Relaxed structures from a DFT study of the coincidence interface of Cu(111) with N-terminated wurtzite AlN(000-1)

They can include metastable forms and reference structures, such as a clean host or a free molecule. Learned potentials proposed many of the starting structures, and made any amorphous part.

A periodic cell (Al108Cu88N108), relaxed in r2SCAN with the first 31 atoms held:
304
Lattice="8.849 2.1896 0 -6.3207 6.5687 0 0 0 44.8444" pbc="T T T"
Cu 6.315 3.136 1.203
Cu -1.247 3.169 1.163
Cu -2.551 5.35 1.163
Cu 0.018 5.347 1.203
Cu 5.062 5.321 1.163
Cu -5.069 5.356 1.203
Cu 1.264 7.533 1.185
Cu -0.003 0.985 1.257
Cu 2.514 0.971 1.319
Cu 3.793 3.137 1.319
Cu 1.278 3.162 1.319
Cu 2.548 5.335 1.257
Cu -1.281 7.52 1.257
N 1.268 1.197 43.079
N 4.221 1.946 43.079
N 7.165 2.668 43.071
N -0.849 3.388 43.065
N 2.096 4.128 43.079
N 5.052 4.867 43.065
N -2.939 5.585 43.065
N -0.002 6.317 43.071
N 2.95 7.044 43.071
Al 0.83 2.898 43.699
Al 3.788 3.657 43.699
Al -4.21 4.382 43.708
Al 6.73 4.368 43.708
Al -1.256 5.09 43.708
Al 1.677 5.837 43.722
Al -3.354 7.285 43.699
Al -0.411 8.023 43.722
Al 2.526 8.738 43.722
Cu -0.007 2.429 3.328
Cu 5.07 2.415 3.342
Cu 7.584 2.416 3.321
Cu -3.8 4.608 3.275
Cu -1.265 4.622 3.275
Cu 1.264 4.63 3.342
Cu 3.8 4.617 3.328
Cu 6.329 4.609 3.275
Cu -5.071 6.795 3.342
Cu -2.529 6.794 3.328
Cu 0.007 6.806 3.321
Cu 2.522 6.807 3.321
Cu 2.528 2.424 3.369
Cu -2.528 3.883 5.341
Cu -1.271 1.693 5.373
Cu 1.257 1.691 5.391
Cu 3.798 1.689 5.391
Cu 6.324 1.691 5.39
Cu -0.008 3.885 5.372
Cu 2.529 3.89 5.391
Cu 5.062 3.889 5.372
Cu -3.79 6.065 5.372
Cu -1.26 6.068 5.373
Cu 1.265 6.077 5.39
Cu 3.795 6.079 5.373
Cu 2.524 8.261 5.39
Cu -0.005 0.965 7.448
Cu 2.521 0.96 7.44
Cu 3.799 3.149 7.44
Cu -1.268 3.157 7.435
Cu 1.264 3.161 7.44
Cu 6.321 3.151 7.446
Cu -5.058 5.344 7.446
Cu -2.53 5.338 7.435
Cu 0.002 5.344 7.446
Cu 2.532 5.347 7.448
Cu 5.062 5.345 7.435
Cu -1.263 7.528 7.448
Cu 1.264 7.533 7.454
Cu 0.016 2.435 9.488
Cu 2.528 2.424 9.497
Cu 5.067 2.421 9.517
Cu 7.596 2.419 9.517
Cu -3.801 4.601 9.5
Cu -1.27 4.627 9.5
Cu 1.261 4.624 9.517
Cu 3.795 4.594 9.488
Cu 6.335 4.611 9.5
Cu -5.064 6.795 9.517
Cu -2.546 6.811 9.488
Cu -0.002 6.814 9.517
Cu 2.519 6.796 9.517
Cu -1.203 1.69 11.539
Cu 3.758 6.022 11.539
Cu -1.292 6.128 11.539
Cu 1.283 1.665 11.577
Cu 3.807 1.725 11.577
Cu 6.359 1.738 11.621
Cu -2.528 3.883 11.579
Cu -0.039 3.907 11.568
Cu 2.494 3.881 11.577
Cu 5.096 3.905 11.568
Cu -3.793 6.027 11.568
Cu 1.206 6.084 11.621
Cu 2.547 8.207 11.621
Cu -3.951 4.463 13.545
Cu 6.53 4.551 13.545
Cu -1.315 4.825 13.545
Cu 2.633 0.849 13.562
Cu 0.002 0.87 13.59
Cu 1.112 3.12 13.562
Cu 3.84 3.302 13.562
Cu 2.446 5.389 13.59
Cu -1.184 7.581 13.59
Cu 1.264 7.533 13.737
N 8.81 2.197 15.367
N -4.205 4.383 15.436
N 6.727 4.371 15.436
N -1.258 5.086 15.436
N 1.719 5.855 15.367
N -0.416 7.977 15.367
N 0.846 2.916 15.455
N 3.796 3.634 15.455
N -3.378 7.289 15.455
Al 1.255 1.209 16.021
Al 4.217 1.928 16.021
Al 7.126 2.671 15.989
Al -0.848 3.384 16.008
Al 2.113 4.134 16.021
Al 5.048 4.867 16.008
Al -2.936 5.588 16.008
Al 0.015 6.281 15.989
Al 2.972 7.077 15.989
N 1.257 1.204 17.917
N 4.22 1.933 17.917
N 7.152 2.661 17.896
N -0.844 3.39 17.916
N 2.108 4.134 17.917
N 5.052 4.861 17.916
N -2.943 5.588 17.916
N 0.011 6.309 17.896
N 2.95 7.059 17.896
Al 0.841 2.913 18.525
Al 3.796 3.64 18.525
Al 6.736 4.367 18.52
Al -1.259 5.096 18.52
Al 1.693 5.837 18.525
Al 4.636 6.566 18.52
Al -3.372 7.286 18.525
Al -0.419 8.009 18.525
Al 2.518 8.752 18.525
N 0.844 2.911 20.425
N 3.792 3.639 20.425
N 6.741 4.367 20.422
N -1.261 5.1 20.422
N 1.688 5.832 20.423
N 4.633 6.562 20.422
N -3.372 7.29 20.425
N -0.42 8.015 20.423
N 2.524 8.75 20.423
Al 1.263 1.208 21.039
Al 4.214 1.936 21.039
Al 7.161 2.666 21.042
Al -0.843 3.396 21.037
Al 2.108 4.127 21.039
Al 5.056 4.858 21.037
Al -2.948 5.586 21.037
Al 0.002 6.314 21.042
Al 2.95 7.048 21.042
N 1.263 1.207 22.939
N 4.214 1.937 22.939
N 7.163 2.666 22.94
N -0.843 3.396 22.937
N 2.107 4.127 22.939
N 5.056 4.857 22.937
N -2.949 5.586 22.937
N 0.001 6.316 22.94
N 2.95 7.047 22.94
Al 0.842 2.91 23.554
Al 3.793 3.64 23.554
Al 6.741 4.37 23.554
Al -1.264 5.099 23.554
Al 1.686 5.83 23.556
Al 4.636 6.56 23.554
Al -3.371 7.289 23.554
Al -0.422 8.019 23.556
Al 2.528 8.75 23.556
N 0.843 2.91 25.454
N 3.792 3.64 25.454
N 6.742 4.37 25.454
N -1.264 5.1 25.454
N 1.686 5.83 25.455
N 4.635 6.56 25.454
N -3.371 7.289 25.454
N -0.422 8.019 25.455
N 2.528 8.749 25.455
Al 1.264 1.207 26.07
Al 4.214 1.937 26.07
Al 7.163 2.667 26.07
Al -0.843 3.397 26.07
Al 2.107 4.126 26.07
Al 5.056 4.857 26.07
Al -2.95 5.586 26.07
Al 0 6.316 26.07
Al 2.95 7.046 26.07
N 1.264 1.207 27.97
N 4.214 1.937 27.97
N 7.163 2.667 27.97
N -0.843 3.397 27.97
N 2.107 4.127 27.97
N 5.056 4.856 27.97
N -2.95 5.586 27.97
N 0 6.316 27.97
N 2.95 7.046 27.97
Al 0.843 2.91 28.586
Al 3.792 3.64 28.586
Al 6.742 4.37 28.586
Al -1.264 5.1 28.586
Al 1.686 5.83 28.586
Al 4.635 6.559 28.586
Al -3.371 7.289 28.586
Al -0.422 8.019 28.586
Al 2.528 8.749 28.586
N 0.843 2.91 30.486
N 3.792 3.64 30.486
N 6.742 4.37 30.486
N -1.264 5.1 30.486
N 1.685 5.83 30.486
N 4.635 6.559 30.486
N -3.371 7.289 30.486
N -0.422 8.019 30.486
N 2.528 8.749 30.486
Al 1.264 1.207 31.102
Al 4.214 1.937 31.102
Al 7.163 2.667 31.102
Al -0.843 3.397 31.102
Al 2.107 4.127 31.102
Al 5.056 4.856 31.102
Al -2.95 5.586 31.102
Al 0 6.316 31.102
Al 2.95 7.046 31.102
N 1.264 1.207 33.002
N 4.214 1.937 33.002
N 7.163 2.667 33.002
N -0.843 3.397 33.002
N 2.107 4.127 33.002
N 5.056 4.856 33.002
N -2.95 5.586 33.002
N 0 6.316 33.002
N 2.95 7.046 33.002
Al 0.843 2.91 33.618
Al 3.792 3.64 33.618
Al 6.742 4.37 33.618
Al -1.264 5.1 33.618
Al 1.686 5.829 33.618
Al 4.635 6.56 33.618
Al -3.371 7.289 33.618
Al -0.422 8.019 33.618
Al 2.528 8.749 33.618
N 0.843 2.91 35.518
N 3.792 3.64 35.518
N 6.742 4.37 35.518
N -1.264 5.1 35.518
N 1.686 5.829 35.518
N 4.635 6.56 35.518
N -3.371 7.29 35.518
N -0.422 8.019 35.518
N 2.528 8.749 35.518
Al 1.264 1.207 36.135
Al 4.214 1.937 36.135
Al 7.163 2.667 36.134
Al -0.843 3.396 36.134
Al 2.107 4.126 36.135
Al 5.056 4.856 36.134
Al -2.95 5.587 36.134
Al 0 6.316 36.134
Al 2.949 7.046 36.134
N 1.265 1.207 38.035
N 4.214 1.938 38.035
N 7.163 2.666 38.033
N -0.842 3.396 38.034
N 2.106 4.126 38.035
N 5.055 4.857 38.034
N -2.949 5.587 38.034
N 0 6.316 38.033
N 2.949 7.046 38.033
Al 6.741 4.369 38.648
Al -1.263 5.099 38.648
Al 4.635 6.561 38.648
Al 0.843 2.909 38.652
Al 3.791 3.64 38.652
Al 1.686 5.83 38.65
Al -3.371 7.29 38.652
Al -0.422 8.019 38.65
Al 2.528 8.749 38.65
N 6.739 4.368 40.547
N -1.261 5.098 40.547
N 4.635 6.563 40.547
N 0.843 2.908 40.554
N 3.79 3.641 40.554
N 1.686 5.83 40.55
N -3.369 7.291 40.554
N -0.422 8.018 40.55
N 2.528 8.75 40.55
Al 1.264 1.204 41.171
Al 4.217 1.939 41.171
Al 7.162 2.667 41.167
Al -0.846 3.393 41.162
Al 2.104 4.128 41.171
Al 5.055 4.861 41.162
Al -2.945 5.585 41.162
Al 0.001 6.315 41.167
Al 2.95 7.047 41.167

A slab (Al108Cu91N108, net moment 6.3 μB), relaxed in r2SCAN with the first 31 atoms held:
307
Lattice="8.849 2.1896 0 -6.3207 6.5687 0 0 0 56.0458" pbc="T T F"
N 1.268 1.198 34.147
N 4.22 1.947 34.147
N 7.164 2.669 34.138
N -0.85 3.389 34.133
N 2.095 4.129 34.147
N 5.051 4.867 34.133
N -2.94 5.586 34.133
N -0.003 6.318 34.138
N 2.949 7.045 34.138
Al 0.829 2.898 34.766
Al 3.787 3.658 34.766
Al -4.21 4.382 34.775
Al 6.729 4.369 34.775
Al -1.257 5.091 34.775
Al 1.676 5.838 34.79
Al -3.355 7.286 34.766
Al -0.411 8.023 34.79
Al 2.525 8.739 34.79
Cu 6.315 3.136 37.113
Cu -1.248 3.17 37.073
Cu 0.017 5.348 37.113
Cu 5.061 5.321 37.073
Cu -5.07 5.357 37.113
Cu -2.551 5.35 37.073
Cu 1.263 7.533 37.095
Cu -0.003 0.986 37.167
Cu 2.513 0.972 37.229
Cu 3.792 3.138 37.229
Cu 1.277 3.163 37.229
Cu 2.547 5.336 37.167
Cu -1.282 7.521 37.167
N 0.842 2.911 6.507
N 4.634 6.56 6.508
N -0.422 8.02 6.507
N 3.792 3.641 6.715
N 6.741 4.371 6.716
N -1.265 5.101 6.715
N 1.685 5.83 6.716
N -3.372 7.29 6.716
N 2.528 8.75 6.715
Al 1.246 1.281 7.075
Al 4.285 1.917 7.075
Al 7.109 2.616 7.075
Al -0.772 3.377 7.075
Al 2.052 4.075 7.075
Al 5.038 4.93 7.075
Al -3.004 5.535 7.075
Al -0.019 6.39 7.075
Al 3.021 7.026 7.075
N 1.265 1.204 9.008
N 4.209 1.939 9.008
N 7.166 2.671 9.008
N -0.848 3.399 9.008
N 2.109 4.13 9.008
N 5.057 4.853 9.008
N -2.947 5.59 9.008
N 0 6.313 9.008
N 2.945 7.048 9.008
Al 0.842 2.911 9.599
Al 3.792 3.641 9.608
Al 6.741 4.371 9.608
Al -1.265 5.1 9.608
Al 1.685 5.83 9.608
Al 4.635 6.56 9.599
Al -3.372 7.29 9.608
Al -0.422 8.02 9.599
Al 2.528 8.75 9.608
N 0.842 2.911 11.505
N 3.792 3.641 11.511
N 6.741 4.371 11.511
N -1.265 5.1 11.511
N 1.685 5.83 11.511
N 4.635 6.56 11.505
N -3.372 7.29 11.511
N -0.422 8.02 11.505
N 2.528 8.75 11.511
Al 1.263 1.208 12.12
Al 4.213 1.938 12.12
Al 7.163 2.667 12.12
Al -0.843 3.397 12.12
Al 2.106 4.127 12.12
Al 5.056 4.858 12.12
Al -2.951 5.587 12.12
Al -0.001 6.317 12.12
Al 2.949 7.047 12.12
N 1.263 1.208 14.022
N 4.214 1.938 14.022
N 7.162 2.667 14.022
N -0.843 3.397 14.022
N 2.106 4.127 14.022
N 5.056 4.858 14.022
N -2.951 5.587 14.022
N -0.001 6.317 14.022
N 2.95 7.047 14.022
Al 0.842 2.911 14.635
Al 3.792 3.641 14.633
Al 6.741 4.371 14.633
Al -1.265 5.1 14.633
Al 1.685 5.83 14.633
Al 4.635 6.56 14.634
Al -3.372 7.29 14.633
Al -0.422 8.02 14.634
Al 2.528 8.75 14.633
N 0.842 2.911 16.536
N 3.792 3.641 16.536
N 6.741 4.371 16.536
N -1.265 5.1 16.536
N 1.685 5.83 16.536
N 4.635 6.56 16.536
N -3.372 7.29 16.536
N -0.422 8.02 16.536
N 2.528 8.75 16.536
Al 1.263 1.208 17.148
Al 4.213 1.938 17.148
Al 7.163 2.668 17.148
Al -0.844 3.397 17.148
Al 2.106 4.127 17.148
Al 5.056 4.857 17.148
Al -2.95 5.587 17.148
Al -0.001 6.317 17.148
Al 2.949 7.047 17.148
N 1.263 1.208 19.05
N 4.213 1.938 19.05
N 7.163 2.668 19.05
N -0.844 3.397 19.05
N 2.106 4.127 19.05
N 5.056 4.857 19.05
N -2.95 5.587 19.05
N -0.001 6.317 19.05
N 2.949 7.047 19.05
Al 0.842 2.911 19.661
Al 3.792 3.641 19.662
Al 6.741 4.371 19.662
Al -1.265 5.1 19.662
Al 1.685 5.83 19.662
Al 4.635 6.56 19.662
Al -3.372 7.29 19.662
Al -0.422 8.02 19.661
Al 2.528 8.75 19.662
N 0.842 2.911 21.564
N 3.792 3.641 21.564
N 6.741 4.371 21.564
N -1.265 5.1 21.564
N 1.685 5.83 21.564
N 4.635 6.56 21.564
N -3.372 7.29 21.564
N -0.422 8.02 21.564
N 2.528 8.75 21.564
Al 1.263 1.208 22.176
Al 4.213 1.938 22.176
Al 7.163 2.668 22.176
Al -0.843 3.397 22.176
Al 2.106 4.127 22.176
Al 5.056 4.857 22.176
Al -2.95 5.587 22.176
Al -0.001 6.317 22.176
Al 2.949 7.047 22.176
N 1.263 1.208 24.078
N 4.213 1.938 24.078
N 7.163 2.668 24.078
N -0.843 3.397 24.078
N 2.106 4.127 24.078
N 5.056 4.857 24.078
N -2.95 5.587 24.078
N -0.001 6.317 24.078
N 2.949 7.047 24.078
Al 0.842 2.911 24.69
Al 3.792 3.641 24.69
Al 6.741 4.37 24.69
Al -1.265 5.1 24.69
Al 1.685 5.83 24.69
Al 4.635 6.56 24.69
Al -3.372 7.29 24.69
Al -0.422 8.02 24.69
Al 2.528 8.75 24.69
N 0.842 2.911 26.592
N 3.791 3.641 26.592
N 6.741 4.37 26.592
N -1.265 5.1 26.592
N 1.685 5.83 26.592
N 4.635 6.56 26.592
N -3.372 7.29 26.592
N -0.422 8.02 26.592
N 2.528 8.75 26.592
Al 1.264 1.208 27.205
Al 4.213 1.938 27.205
Al 7.163 2.667 27.204
Al -0.843 3.397 27.204
Al 2.106 4.127 27.205
Al 5.055 4.857 27.204
Al -2.95 5.587 27.204
Al 0 6.317 27.204
Al 2.949 7.047 27.204
N 1.264 1.207 29.107
N 4.213 1.938 29.107
N 7.163 2.667 29.105
N -0.843 3.396 29.106
N 2.106 4.127 29.107
N 5.055 4.857 29.106
N -2.95 5.588 29.106
N 0 6.317 29.105
N 2.948 7.047 29.105
Al 0.842 2.91 29.72
Al 3.791 3.641 29.72
Al 6.74 4.37 29.716
Al -1.264 5.1 29.716
Al 1.685 5.83 29.718
Al 4.634 6.561 29.716
Al -3.371 7.291 29.72
Al -0.422 8.019 29.718
Al 2.527 8.75 29.718
N 0.842 2.908 31.624
N 3.789 3.642 31.624
N 6.738 4.369 31.617
N -1.262 5.098 31.617
N 1.686 5.83 31.62
N 4.635 6.563 31.617
N -3.37 7.291 31.624
N -0.422 8.019 31.62
N 2.527 8.75 31.62
Al 1.264 1.204 32.238
Al 4.216 1.94 32.238
Al 7.162 2.667 32.233
Al -0.846 3.394 32.228
Al 2.103 4.129 32.238
Al 5.054 4.861 32.228
Al -2.946 5.586 32.228
Al 0 6.316 32.233
Al 2.949 7.048 32.233
Cu -0.008 2.429 39.238
Cu 7.583 2.417 39.229
Cu -3.8 4.609 39.184
Cu -1.266 4.622 39.184
Cu 3.8 4.617 39.238
Cu 6.328 4.61 39.184
Cu -2.53 6.795 39.238
Cu 0.006 6.806 39.229
Cu 2.521 6.808 39.229
Cu 2.527 2.424 39.279
Cu 5.07 2.415 39.251
Cu 1.264 4.631 39.251
Cu -5.072 6.796 39.251
Cu -1.272 1.692 41.279
Cu 1.258 1.69 41.302
Cu 3.798 1.692 41.302
Cu 6.324 1.692 41.299
Cu -2.529 3.884 41.253
Cu -0.008 3.884 41.282
Cu 2.526 3.891 41.302
Cu 5.06 3.89 41.282
Cu -3.79 6.067 41.282
Cu -1.26 6.069 41.279
Cu 1.263 6.079 41.299
Cu 3.793 6.08 41.279
Cu 2.523 8.26 41.299
Cu -1.27 3.153 43.342
Cu -2.526 5.34 43.342
Cu 5.057 5.349 43.342
Cu -0.006 0.965 43.354
Cu 2.529 0.962 43.353
Cu 1.26 3.154 43.353
Cu 3.793 3.157 43.353
Cu 6.317 3.155 43.351
Cu -5.055 5.346 43.351
Cu 0 5.34 43.351
Cu 2.53 5.348 43.354
Cu -1.262 7.528 43.354
Cu 1.263 7.533 43.362
Cu -0.004 2.425 45.412
Cu 2.527 2.424 45.413
Cu 5.055 2.422 45.414
Cu 7.581 2.425 45.417
Cu -3.792 4.615 45.41
Cu -1.264 4.612 45.41
Cu 1.265 4.614 45.414
Cu 3.794 4.616 45.412
Cu 6.318 4.614 45.41
Cu -5.059 6.805 45.414
Cu -2.528 6.801 45.412
Cu 0 6.8 45.417
Cu 2.53 6.805 45.417
Cu -1.267 1.696 47.471
Cu 1.262 1.696 47.47
Cu 3.79 1.693 47.47
Cu 6.318 1.693 47.472
Cu -2.529 3.884 47.47
Cu 0 3.884 47.47
Cu 2.53 3.884 47.47
Cu 5.055 3.883 47.47
Cu -3.794 6.074 47.47
Cu -1.266 6.071 47.471
Cu 1.265 6.073 47.472
Cu 3.794 6.074 47.471
Cu 2.527 8.265 47.472
Cu -0.002 0.966 49.512
Cu 2.526 0.965 49.512
Cu -1.265 3.155 49.512
Cu 1.264 3.155 49.512
Cu 3.792 3.153 49.512
Cu 6.319 3.153 49.512
Cu -5.058 5.344 49.512
Cu -2.53 5.343 49.512
Cu 0 5.344 49.512
Cu 2.529 5.344 49.512
Cu 5.056 5.343 49.512
Cu -1.266 7.532 49.512
Cu 1.263 7.533 49.513
